Relaxed structures from a DFT study of Zn on Si's site in SiC (F-43m)

They can include metastable forms and reference structures, such as a clean host or a free molecule. Learned potentials proposed many of the starting structures, and made any amorphous part.

A periodic cell (C128Si127Zn, charge -1, net moment 1 μB), relaxed in DD-r2SCAN (15.3% exact exchange):
256
Lattice="-8.6887 8.6887 8.6887 8.6887 -8.6887 8.6887 8.6887 8.6887 -8.6887" pbc="T T T"
C 7.601 7.603 -7.602
Si 8.688 6.516 -6.516
Si 6.515 8.69 -6.516
C 7.601 5.43 -5.431
C 7.601 9.774 -5.429
C 5.428 11.943 -5.423
Si 8.689 4.345 -4.344
Si 6.512 6.516 -4.347
Si 8.686 8.689 -4.344
Si 6.513 10.861 -4.341
C 3.257 3.257 -3.258
C 7.604 3.262 -3.256
C 11.945 3.259 -3.259
C 5.428 5.43 -3.258
C 9.771 5.431 -3.26
C 3.257 7.602 -3.258
C 7.594 7.602 -3.265
C 5.428 9.772 -3.256
C 3.257 11.925 -3.236
Si 4.346 2.175 -2.169
Si 8.689 2.174 -2.17
Si 2.173 4.343 -2.174
Si 6.516 4.345 -2.17
Si 10.857 4.347 -2.171
Si 4.344 6.516 -2.172
Si 8.68 6.519 -2.178
Si 2.171 8.688 -2.17
Si 6.514 8.688 -2.173
Si 4.34 10.854 -2.164
C 3.257 1.086 -1.087
C 7.604 1.088 -1.082
C 11.945 1.085 -1.085
C 14.118 3.247 -1.097
C 1.086 3.257 -1.087
C 5.428 3.263 -1.081
C 9.773 3.259 -1.085
C 3.257 5.43 -1.086
C 7.6 5.43 -1.086
C 11.939 5.432 -1.09
C 1.086 7.603 -1.085
C 5.429 7.601 -1.085
C 9.752 7.602 -1.108
C 3.258 9.767 -1.078
C 7.597 9.777 -1.088
C 1.083 11.944 -1.082
C 5.429 11.946 -1.084
C 3.257 14.119 -1.086
Si 8.689 0 0.002
Si 13.032 0.001 0.001
Si 2.173 2.17 -0.001
Si 6.516 2.174 0.001
Si 10.857 2.172 0.003
Si 15.204 2.171 0.001
Si 0 4.344 0.001
Si 4.344 4.346 0.002
Si 8.692 4.348 0.005
Si 13.008 4.333 -0.011
Si 2.17 6.516 0.001
Si 6.518 6.517 0.001
Si -0.001 8.691 0.003
Si 4.344 8.685 0.004
Si 2.171 10.86 0.002
C 3.258 -1.087 1.086
C 7.601 -1.087 1.086
C 11.948 -1.086 1.089
C 1.088 1.083 1.086
C 5.428 1.085 1.086
C 9.771 1.083 1.087
C 14.118 1.087 1.087
C -1.076 3.247 1.086
C 3.257 3.258 1.087
C 7.6 3.257 1.086
C 11.939 3.254 1.088
C 1.084 5.431 1.087
C 5.43 5.432 1.088
C 9.774 5.429 1.085
C -1.083 7.61 1.088
C 3.257 7.601 1.089
C 7.602 7.603 1.086
C 1.087 9.777 1.087
C 5.43 9.774 1.088
C -1.086 11.948 1.086
C 3.258 11.948 1.086
C 1.086 14.12 1.086
Si 4.343 -2.172 2.172
Si 8.688 -2.173 2.172
Si 13.032 -2.173 2.173
Si 2.173 -0.002 2.173
Si 6.512 -0.003 2.172
Si 10.86 0.002 2.173
Si 0.005 2.166 2.176
Si 4.344 2.172 2.172
Si 8.68 2.165 2.175
Si 13.031 2.177 2.174
Si -2.162 4.333 2.196
Si 2.17 4.345 2.172
Si 6.518 4.345 2.173
Si 10.854 4.342 2.193
Si -0.006 6.518 2.174
Si 4.344 6.517 2.173
Si 8.696 6.515 2.172
Si -2.171 8.694 2.193
Si 2.169 8.688 2.173
Si 6.519 8.688 2.172
Si 0.005 10.869 2.175
Si 4.344 10.861 2.172
Si -2.174 13.03 2.173
Si 2.174 13.036 2.172
C 3.259 -3.256 3.259
C 7.601 -3.258 3.259
C 11.946 -3.259 3.258
C 1.085 -1.086 3.259
C 5.427 -1.088 3.259
C 9.774 -1.086 3.259
C 14.116 -1.086 3.257
C 3.257 1.086 3.259
C 7.594 1.079 3.258
C 11.945 1.087 3.26
C 9.752 3.236 3.259
C 1.086 3.259 3.259
C 5.429 3.259 3.257
C 11.871 5.329 3.333
C -1.083 5.432 3.266
C 3.257 5.432 3.257
C 7.602 5.43 3.259
C 1.084 7.603 3.26
C 5.43 7.602 3.258
C -3.158 7.677 3.333
C -1.065 9.796 3.259
C 3.257 9.775 3.259
C -3.259 11.946 3.259
C 1.092 11.955 3.258
Si 4.343 -4.344 4.346
Si 2.171 -2.171 4.347
Si 6.515 -2.172 4.346
Si 10.862 -2.172 4.343
Si 4.342 0 4.347
Si 8.686 0 4.345
Si 13.031 0.002 4.345
Si 2.171 2.174 4.345
Si 6.514 2.171 4.344
Si 10.856 2.173 4.349
Si -0.001 4.347 4.347
Si 4.344 4.348 4.342
Si 8.688 4.34 4.347
Si 2.169 6.517 4.345
Si 6.519 6.516 4.344
Si 10.865 6.492 4.339
Si -4.321 8.683 4.339
Si -0.002 8.693 4.349
Si 4.343 8.687 4.343
Si -2.169 10.86 4.347
Si 2.171 10.863 4.345
Si -4.345 13.029 4.344
Si 13.011 4.342 4.35
Si -2.171 6.537 4.35
C 7.603 -5.432 5.43
C 5.429 -3.258 5.431
C 9.777 -3.258 5.428
C 3.256 -1.085 5.432
C 7.601 -1.086 5.43
C 1.082 1.089 5.427
C 5.428 1.088 5.428
C 9.771 1.082 5.434
C -1.088 3.259 5.431
C 3.258 3.266 5.423
C 7.597 3.256 5.433
C -3.258 5.429 5.431
C 1.087 5.431 5.433
C 5.43 5.431 5.43
C 9.759 5.427 5.446
C 3.257 7.602 5.431
C 7.602 7.603 5.43
C -3.256 9.789 5.446
C 1.089 9.777 5.434
C 5.429 9.772 5.428
C -1.065 7.602 5.453
Si 6.515 -4.344 6.516
Si 4.342 -2.171 6.522
Si 8.693 -2.169 6.511
Si 2.167 0.004 6.518
Si 6.513 0.003 6.517
Si -0.003 2.174 6.516
Si 4.34 2.18 6.51
Si 8.686 2.171 6.519
Si -2.177 4.348 6.513
Si 2.171 4.345 6.516
Si 6.515 4.344 6.519
Si 10.858 4.34 6.517
Si -4.344 6.515 6.508
Si 0.005 6.519 6.525
Si 4.344 6.516 6.517
Si 8.685 6.513 6.52
Si -2.169 8.69 6.517
Si 2.171 8.689 6.519
Si 6.517 8.687 6.515
Si 4.34 10.855 6.511
C 7.603 -7.604 7.602
C 7.612 -3.259 7.592
C 5.428 -1.079 7.599
C 3.257 1.108 7.581
C 7.601 1.086 7.603
C 1.083 3.262 7.601
C 5.429 3.26 7.602
C -1.086 5.43 7.604
C 3.258 5.43 7.604
C 7.597 5.431 7.608
C -7.603 7.603 7.602
C -3.259 7.603 7.602
C 1.092 7.602 7.611
C 5.429 7.603 7.603
Si 2.165 -2.151 8.687
Si 6.527 -2.148 8.678
Si -0.001 0.002 8.685
Si 4.322 0.006 8.687
Si -2.174 2.174 8.688
Si 2.169 2.172 8.685
Si 6.511 2.168 8.693
Si -4.346 4.345 8.686
Si -0.003 4.345 8.688
Si 4.343 4.341 8.69
Si 8.686 4.344 8.69
Si -6.517 6.516 8.686
Si -2.174 6.517 8.686
Si 2.174 6.516 8.692
Si 6.513 6.516 8.691
Si -8.688 8.687 8.687
Si -4.345 8.688 8.686
C 5.547 -3.376 9.657
C 3.183 -1.012 9.674
C 1.07 1.101 9.772
C 5.43 1.086 9.774
C -1.092 3.263 9.776
C 3.257 3.257 9.775
C -3.261 5.432 9.775
C 1.086 5.43 9.776
C 5.428 5.43 9.777
Si 2.177 -0.006 10.837
Zn 4.288 -2.117 10.917
Si -0.004 2.175 10.858
Si 4.344 2.163 10.86
Si -2.175 4.346 10.86
Si 2.172 4.341 10.861
C 1.09 -1.089 11.944
C -1.086 1.086 11.948
C 3.26 1.08 11.944
C -3.259 3.258 11.948
C 1.085 3.257 11.948
Si 0.008 -0.006 13.027
Si -2.172 2.17 13.032
Si 2.177 2.163 13.027
Si 0.001 4.343 13.032
C 3.26 -1.089 14.114
C 1.087 1.084 14.118
Si 2.177 -0.006 15.197
Si 0.002 2.169 15.203

A periodic cell (C128Si127Zn, charge -2), relaxed in DD-r2SCAN (15.3% exact exchange):
256
Lattice="-8.6887 8.6887 8.6887 8.6887 -8.6887 8.6887 8.6887 8.6887 -8.6887" pbc="T T T"
C 7.602 7.603 -7.602
Si 8.688 6.516 -6.516
C 7.602 5.43 -5.431
Si 8.691 4.345 -4.342
Si 6.513 6.517 -4.347
Si 8.685 8.691 -4.345
C 3.258 3.259 -3.258
C 7.605 3.262 -3.255
C 11.946 3.258 -3.258
C 5.429 5.43 -3.258
C 9.774 5.43 -3.258
C 3.258 7.603 -3.258
C 7.595 7.602 -3.265
C 5.43 9.774 -3.258
C 3.258 11.926 -3.238
Si 4.348 2.176 -2.167
Si 8.692 2.176 -2.168
Si 6.518 4.345 -2.169
Si 10.867 4.351 -2.163
Si 4.344 6.516 -2.172
Si 8.684 6.52 -2.176
Si 2.17 8.687 -2.169
Si 6.515 8.691 -2.175
Si 4.34 10.856 -2.167
C 3.258 1.086 -1.085
C 7.605 1.089 -1.082
C 11.946 1.085 -1.086
C 14.118 3.238 -1.106
C 1.09 3.255 -1.089
C 5.429 3.265 -1.079
C 9.776 3.26 -1.084
C 3.257 5.431 -1.085
C 7.601 5.43 -1.086
C 1.086 7.602 -1.086
C 5.43 7.602 -1.085
C 9.754 7.602 -1.106
C 3.258 9.767 -1.079
C 7.598 9.778 -1.089
C 1.082 11.944 -1.082
C 3.257 14.118 -1.087
Si 8.691 0.002 0.001
Si 13.033 0.004 0.001
Si 2.173 2.169 -0.002
Si 6.518 2.175 0.001
Si 10.867 2.181 0.007
Si 4.344 4.347 0.003
Si 8.697 4.351 0.007
Si 2.167 6.515 0.001
Si 6.52 6.517 0.001
Si 4.343 8.686 0.003
Si 2.17 10.858 0.001
C 7.602 -1.087 1.086
C 11.948 -1.086 1.088
C 1.093 1.079 1.087
C 5.429 1.086 1.086
C 9.774 1.085 1.087
C 14.119 1.087 1.086
C -1.066 3.238 1.087
C 3.257 3.258 1.087
C 7.601 3.258 1.087
C 11.947 3.259 1.087
C 1.084 5.43 1.086
C 5.43 5.432 1.088
C 9.775 5.431 1.087
C -1.088 7.602 1.087
C 3.257 7.601 1.088
C 7.603 7.603 1.086
C 1.086 9.775 1.087
C 5.43 9.774 1.087
C -1.087 11.947 1.087
C 3.258 11.947 1.086
C 1.086 14.12 1.086
Si 4.344 -2.172 2.172
Si 8.688 -2.172 2.172
Si 13.032 -2.172 2.172
Si 2.175 -0.003 2.172
Si 6.513 -0.003 2.173
Si 10.861 0.004 2.173
Si 15.203 0.004 2.171
Si 0.004 2.168 2.168
Si 4.344 2.172 2.172
Si 8.684 2.168 2.176
Si 13.032 2.185 2.172
Si 2.167 4.345 2.171
Si 6.52 4.345 2.173
Si 10.868 4.352 2.197
Si -0.014 6.516 2.172
Si 4.344 6.516 2.172
Si 8.701 6.516 2.172
Si -2.181 8.681 2.197
Si 2.167 8.687 2.173
Si 6.52 8.687 2.171
Si 0.004 10.865 2.176
Si 4.344 10.861 2.172
Si -2.174 13.028 2.173
Si 2.174 13.036 2.173
C 3.259 -3.257 3.259
C 7.602 -3.258 3.259
C 1.086 -1.087 3.259
C 5.428 -1.088 3.259
C 9.774 -1.086 3.258
C 14.117 -1.086 3.257
C -1.087 1.085 3.258
C 3.258 1.086 3.259
C 7.595 1.079 3.258
C 11.946 1.087 3.259
C 9.754 3.238 3.258
C -3.259 3.259 3.258
C 1.086 3.258 3.258
C 5.43 3.258 3.258
C 11.859 5.343 3.346
C -1.088 5.431 3.258
C 3.257 5.432 3.257
C 7.603 5.43 3.259
C 1.084 7.603 3.259
C 5.43 7.601 3.257
C -3.172 7.689 3.346
C -1.066 9.795 3.258
C 3.257 9.774 3.258
C -3.258 11.946 3.259
C 1.093 11.954 3.258
Si 4.345 -4.343 4.349
Si 2.173 -2.171 4.349
Si 6.515 -2.173 4.349
Si 10.863 -2.173 4.342
Si 4.343 -0.001 4.349
Si 8.685 -0.001 4.347
Si 13.031 0.004 4.344
Si -2.179 2.181 4.338
Si 2.17 2.175 4.343
Si 6.515 2.169 4.347
Si 10.857 2.176 4.348
Si 4.343 4.347 4.342
Si 8.692 4.341 4.348
Si -0.01 4.351 4.338
Si 13.007 4.352 4.337
Si -2.181 6.541 4.337
Si 2.167 6.517 4.344
Si 6.52 6.515 4.344
Si 10.868 6.491 4.337
Si -4.32 8.681 4.337
Si -0.004 8.692 4.348
Si 4.344 8.686 4.342
Si -2.17 10.857 4.348
Si 2.173 10.864 4.347
Si 6.518 10.858 4.343
Si -4.344 13.028 4.344
C 5.43 -3.259 5.432
C 9.781 -3.258 5.423
C 3.257 -1.086 5.432
C 7.602 -1.086 5.43
C 1.082 1.089 5.426
C 5.43 1.086 5.43
C 9.771 1.082 5.434
C -1.088 3.26 5.429
C 3.258 3.265 5.423
C 7.598 3.255 5.434
C -3.259 5.431 5.429
C 1.086 5.43 5.431
C 5.43 5.431 5.43
C -5.431 7.602 5.429
C 3.257 7.602 5.43
C 7.601 7.602 5.431
C 1.09 9.778 5.434
C 5.429 9.767 5.423
C 9.754 5.431 5.451
C -1.066 7.602 5.451
C -3.259 9.795 5.451
Si 6.519 -4.348 6.52
Si 10.861 -4.346 6.514
Si 4.344 -2.172 6.53
Si 8.692 -2.176 6.512
Si 2.168 0.003 6.52
Si 6.509 -0.007 6.526
Si -0.004 2.176 6.513
Si 4.34 2.176 6.512
Si 8.684 2.168 6.52
Si 2.17 4.345 6.514
Si 6.515 4.342 6.52
Si 10.857 4.341 6.513
Si -2.179 4.351 6.508
Si -4.345 6.516 6.504
Si 0.004 6.52 6.521
Si 4.344 6.516 6.517
Si 8.684 6.512 6.521
Si -2.17 8.692 6.513
Si 2.173 8.691 6.52
Si 6.518 8.687 6.514
Si 4.348 10.856 6.512
C 3.258 -3.258 7.604
C 7.622 -3.258 7.582
C 5.43 -1.086 7.604
C 3.258 1.106 7.582
C 7.6 1.084 7.604
C -3.259 3.258 7.603
C 1.082 3.262 7.6
C 5.43 3.259 7.603
C -1.087 5.43 7.603
C 3.258 5.43 7.603
C 7.595 5.431 7.61
C -7.603 7.602 7.603
C -3.258 7.603 7.602
C 1.093 7.602 7.61
C 5.429 7.603 7.603
C 7.605 9.77 7.6
Si 6.519 -6.513 8.686
Si 4.369 -4.337 8.697
Si 8.684 -4.348 8.686
Si 6.508 -2.197 8.697
Si 2.179 -2.147 8.697
Si 0.003 0.003 8.686
Si 4.319 -0.008 8.697
Si 8.679 -0.007 8.696
Si -2.174 2.175 8.687
Si 2.168 2.168 8.686
Si 6.509 2.163 8.696
Si -4.346 4.345 8.684
Si -0.004 4.345 8.687
Si 4.343 4.34 8.69
Si 8.685 4.342 8.69
Si -6.516 6.515 8.684
Si -2.174 6.517 8.684
Si 2.174 6.517 8.692
Si 6.513 6.516 8.692
Si -8.686 8.687 8.687
Si -4.344 8.687 8.684
C 5.517 -3.345 9.688
C 3.171 -0.999 9.688
C 1.065 1.106 9.775
C 5.43 1.085 9.775
C -1.094 3.265 9.776
C 3.257 3.257 9.774
C -3.261 5.432 9.774
C 1.086 5.43 9.776
C 5.428 5.43 9.777
C -5.429 7.601 9.774
Si 6.508 -4.337 10.836
Si 2.179 -0.008 10.836
Zn 4.344 -2.172 10.861
Si -0.005 2.176 10.857
Si 4.344 2.159 10.861
Si -2.176 4.347 10.861
Si 2.173 4.34 10.86
C 1.087 -1.087 11.947
C -1.087 1.086 11.947
C 3.258 1.085 11.947
C -3.26 3.258 11.948
C 1.085 3.259 11.947
C 3.259 5.43 11.945
Si 0.009 -0.007 13.027
Si 2.178 2.163 13.027
Si 0.002 4.342 13.032
C 1.087 1.084 14.118
C -1.084 3.255 14.115
Si 2.178 -0.007 15.196
Si 0.003 2.168 15.202

A periodic cell (C128Si127Zn, charge -1, net moment 1 μB), relaxed in r2SCAN:
256
Lattice="-8.7134 8.7134 8.7134 8.7134 -8.7134 8.7134 8.7134 8.7134 -8.7134" pbc="T T T"
C 7.623 7.625 -7.624
Si 8.712 6.535 -6.535
Si 6.533 8.715 -6.535
C 7.622 5.446 -5.447
C 7.623 9.802 -5.445
C 5.443 11.977 -5.439
Si 8.714 4.358 -4.356
Si 6.531 6.535 -4.359
Si 8.71 8.713 -4.357
Si 6.531 10.893 -4.355
C 3.266 3.266 -3.268
C 7.626 3.271 -3.265
C 11.979 3.268 -3.268
C 5.444 5.445 -3.268
C 9.8 5.447 -3.269
C 3.267 7.624 -3.267
C 7.615 7.623 -3.275
C 5.444 9.8 -3.265
C 3.266 11.959 -3.246
Si 4.358 2.181 -2.175
Si 8.714 2.18 -2.176
Si 2.179 4.355 -2.18
Si 6.535 4.357 -2.176
Si 10.889 4.36 -2.177
Si 4.356 6.535 -2.178
Si 8.705 6.538 -2.185
Si 2.177 8.713 -2.176
Si 6.533 8.713 -2.179
Si 4.353 10.885 -2.17
C 3.266 1.089 -1.09
C 7.626 1.091 -1.085
C 11.979 1.088 -1.088
C 1.089 3.266 -1.09
C 5.444 3.272 -1.084
C 9.801 3.268 -1.088
C 14.159 3.257 -1.1
C 3.266 5.446 -1.089
C 7.622 5.446 -1.089
C 11.974 5.447 -1.092
C 1.089 7.625 -1.088
C 5.445 7.623 -1.088
C 9.78 7.624 -1.11
C 3.267 9.795 -1.081
C 7.619 9.805 -1.091
C 1.086 11.978 -1.085
C 5.445 11.98 -1.088
C 3.266 14.159 -1.09
Si 8.714 0 0.002
Si 13.069 0.001 0.001
Si 2.179 2.176 -0.001
Si 6.535 2.18 0.001
Si 10.889 2.179 0.004
Si 15.247 2.178 0.001
Si -0.001 4.357 0.001
Si 4.356 4.358 0.002
Si 8.717 4.361 0.005
Si 13.05 4.351 -0.006
Si 2.176 6.535 0.001
Si 6.537 6.535 0.001
Si -0.002 8.715 0.003
Si 4.356 8.71 0.004
Si 2.177 10.89 0.002
Si -0.003 13.069 0.001
C 3.267 -1.09 1.089
C 7.622 -1.09 1.089
C 11.982 -1.089 1.092
C 1.091 1.086 1.089
C 5.444 1.088 1.089
C 9.8 1.087 1.09
C 14.158 1.09 1.09
C -1.08 3.257 1.089
C 3.266 3.268 1.09
C 7.622 3.267 1.089
C 11.974 3.264 1.091
C 1.087 5.446 1.09
C 5.445 5.447 1.091
C 9.802 5.445 1.089
C -1.087 7.63 1.091
C 3.266 7.622 1.092
C 7.624 7.624 1.089
C 1.09 9.804 1.09
C 5.445 9.802 1.091
C -1.09 11.982 1.089
C 3.268 11.982 1.089
C 1.089 14.16 1.089
Si 4.355 -2.178 2.178
Si 8.712 -2.179 2.178
Si 13.069 -2.179 2.179
Si 2.179 -0.002 2.179
Si 6.531 -0.003 2.179
Si 10.891 0.002 2.18
Si 0.004 2.173 2.182
Si 4.356 2.178 2.178
Si 8.705 2.172 2.182
Si 13.068 2.184 2.18
Si -2.173 4.35 2.198
Si 2.176 4.357 2.179
Si 6.537 4.357 2.179
Si 10.886 4.355 2.199
Si -0.007 6.536 2.18
Si 4.356 6.535 2.179
Si 8.721 6.534 2.178
Si -2.178 8.718 2.199
Si 2.175 8.713 2.18
Si 6.537 8.712 2.178
Si 0.005 10.899 2.182
Si 4.356 10.892 2.178
Si -2.18 13.067 2.179
Si 2.18 13.073 2.179
C 3.268 -3.265 3.268
C 7.623 -3.268 3.268
C 11.98 -3.269 3.267
C 1.088 -1.089 3.268
C 5.443 -1.091 3.268
C 9.801 -1.089 3.268
C 14.156 -1.089 3.266
C 3.267 1.089 3.268
C 7.615 1.082 3.267
C 11.979 1.09 3.269
C 9.78 3.246 3.268
C 1.089 3.268 3.269
C 5.445 3.268 3.267
C 11.907 5.346 3.341
C -1.087 5.447 3.274
C 3.266 5.448 3.266
C 7.624 5.445 3.268
C 1.087 7.625 3.269
C 5.446 7.624 3.267
C -3.169 7.697 3.341
C -1.069 9.824 3.268
C 3.266 9.802 3.268
C -3.268 11.98 3.268
C 1.095 11.989 3.267
Si 4.356 -4.356 4.358
Si 2.177 -2.178 4.359
Si 6.533 -2.179 4.358
Si 10.893 -2.178 4.355
Si 4.355 0 4.359
Si 8.71 0 4.357
Si 13.068 0.002 4.357
Si 2.177 2.18 4.357
Si 6.533 2.177 4.357
Si 10.887 2.179 4.361
Si -0.002 4.36 4.359
Si 4.356 4.36 4.354
Si 8.713 4.352 4.359
Si 13.049 4.355 4.362
Si 2.175 6.536 4.357
Si 6.537 6.534 4.356
Si 10.898 6.512 4.35
Si -2.178 6.555 4.362
Si -4.335 8.706 4.35
Si -0.002 8.717 4.361
Si 4.355 8.711 4.355
Si -2.175 10.891 4.359
Si 2.177 10.894 4.357
Si 6.535 10.89 4.356
Si -4.357 13.067 4.356
C 5.444 -3.267 5.447
C 9.804 -3.268 5.443
C 3.265 -1.088 5.447
C 7.623 -1.089 5.446
C 1.085 1.092 5.442
C 5.444 1.091 5.444
C 9.799 1.085 5.449
C -1.091 3.268 5.446
C 3.267 3.275 5.439
C 7.619 3.265 5.449
C -3.268 5.445 5.446
C 1.09 5.447 5.448
C 5.445 5.447 5.446
C 3.266 7.624 5.446
C 7.624 7.624 5.446
C 1.092 9.805 5.449
C 5.445 9.8 5.443
C 9.788 5.443 5.46
C -1.069 7.624 5.468
C -3.266 9.816 5.46
Si 6.534 -4.356 6.535
Si 4.354 -2.177 6.541
Si 8.717 -2.175 6.531
Si 2.173 0.004 6.537
Si 6.531 0.002 6.537
Si -0.003 2.18 6.534
Si 4.353 2.186 6.529
Si 8.71 2.177 6.537
Si -2.184 4.361 6.531
Si 2.177 4.358 6.534
Si 6.533 4.356 6.537
Si 10.889 4.352 6.535
Si -4.357 6.534 6.527
Si 0.005 6.538 6.543
Si 4.356 6.535 6.535
Si 8.71 6.532 6.538
Si -2.175 8.715 6.535
Si 2.177 8.713 6.538
Si 6.535 8.712 6.533
Si 4.352 10.887 6.531
C 7.634 -3.268 7.614
C 5.443 -1.083 7.621
C 3.266 1.111 7.603
C 7.622 1.089 7.625
C 1.086 3.271 7.622
C 5.445 3.269 7.624
C -1.09 5.446 7.626
C 3.268 5.446 7.625
C 7.619 5.447 7.629
C -7.625 7.624 7.624
C -3.268 7.624 7.624
C 1.095 7.623 7.632
C 5.445 7.625 7.625
Si 2.172 -2.158 8.712
Si 6.54 -2.159 8.708
Si -0.001 0.001 8.709
Si 4.335 0.005 8.712
Si -2.18 2.18 8.713
Si 2.176 2.178 8.709
Si 6.53 2.174 8.718
Si -4.358 4.357 8.711
Si -0.003 4.357 8.713
Si 4.355 4.354 8.715
Si -6.535 6.534 8.71
Si -2.18 6.535 8.711
Si 2.18 6.535 8.717
Si 6.532 6.534 8.716
Si -8.713 8.712 8.712
Si -4.357 8.712 8.71
C 5.551 -3.374 9.696
C 3.194 -1.016 9.704
C 1.074 1.103 9.8
C 5.446 1.089 9.802
C -1.095 3.272 9.804
C 3.266 3.267 9.803
C -3.27 5.447 9.803
C 1.089 5.445 9.804
C 5.443 5.445 9.804
Zn 4.312 -2.134 10.936
Si 2.184 -0.007 10.869
Si -0.004 2.181 10.889
Si 4.357 2.17 10.891
Si -2.181 4.358 10.891
Si 2.178 4.353 10.891
C 1.094 -1.093 11.978
C -1.089 1.089 11.982
C 3.27 1.084 11.978
C -3.269 3.268 11.982
C 1.089 3.266 11.982
Si 0.007 -0.006 13.064
Si 2.183 2.17 13.064
Si 0.001 4.355 13.069
C 3.27 -1.093 14.154
C 1.09 1.087 14.158
C -1.089 3.266 14.159
Si 2.183 -0.006 15.24
Si 0.002 2.176 15.246
C -1.089 1.088 16.337
